Relaxed point defects in SmLa3Ni4 (P3m1)

Each is one defect in a periodic cell, named by the atoms that it adds and removes. Nearby atoms may have rearranged, and its site needn't be the most stable one. Unless it was free, the lattice is the bulk crystal's, which may come from another functional.

One interstitial H atom (HLa12Ni16Sm4, net moment 0.2 μB), relaxed in r2SCAN with the lattice free:
33
Lattice="4.0537 7.0212 0 0 0.0001 14.3554 0 -14.0425 -14.3553" pbc="T T T"
La 0.001 -11.712 -9.006
La 2.027 -8.201 -8.979
La 0.001 -9.362 -5.364
La 2.02 -5.866 -5.364
Ni 0.001 -11.712 -3.658
Ni 2.009 -8.19 -3.478
Ni 0.001 -7.031 -3.497
Ni 0.001 -4.713 -3.479
Ni 2.028 -3.52 -3.529
Ni 2.047 -1.169 -3.479
La 0.001 -9.44 -1.584
La 2.088 -5.826 -1.584
La 0.001 -2.35 -1.61
La 1.968 1.195 -1.584
H 0.001 -11.712 -0.632
Sm 0.001 -11.712 1.673
Sm 2.03 -8.202 1.739
Sm 0.001 -4.689 1.739
Sm 2.026 -1.181 1.739
Ni 0.001 -9.38 3.466
Ni 0.001 -7.031 3.506
Ni 2.035 -5.857 3.466
Ni 2.03 -3.522 3.494
Ni 0.001 -2.35 3.498
Ni 0.001 -0.007 3.494
Ni 2.02 1.165 3.466
Ni 2.025 3.499 3.494
La 0.001 -4.691 5.376
La 2.028 -1.18 5.376
La 0.001 -2.35 9.008
La 2.036 1.156 8.991
Ni 0.001 -0.01 10.826
Ni 2.028 3.501 10.826
